Relaxed structures from a DFT study of gaseous TiCl3(OH); name: trichloro(hydroxo)titanium

They can include metastable forms and fragments. An ion may have rearranged or come apart. Learned potentials proposed many of the starting structures.

The neutral form of TiCl3(OH) (3 Cl, 1 H, 1 O and 1 Ti atoms, singlet), relaxed in ωB97X-D3(BJ):
6
pbc="F F F"
Ti -0.236 0.127 -0.253
Cl 0.117 -1.341 -1.819
Cl -0.273 2.134 -1.09
Cl -2.136 -0.329 0.704
O 1.041 0.008 0.932
H 1.487 -0.6 1.525

The cation of TiCl3(OH) (3 Cl, 1 H, 1 O and 1 Ti atoms, charge +1, doublet), relaxed in ωB97X-D3(BJ):
6
pbc="F F F"
Ti -0.182 0.217 -0.078
Cl -1.169 -1.123 -1.601
Cl -0.415 2.296 -0.376
Cl -1.901 -0.838 0.933
O 1.369 -0.274 0.425
H 2.297 -0.278 0.696

The anion of TiCl3(OH) (3 Cl, 1 H, 1 O and 1 Ti atoms, charge -1, doublet), relaxed in ωB97X-D3(BJ):
6
pbc="F F F"
Ti -0.179 -0.094 0.304
Cl -2.072 0.832 -0.668
Cl 0.988 1.616 1.355
Cl -0.803 -1.663 1.872
O 0.883 -0.65 -1.092
H 1.182 -0.041 -1.772
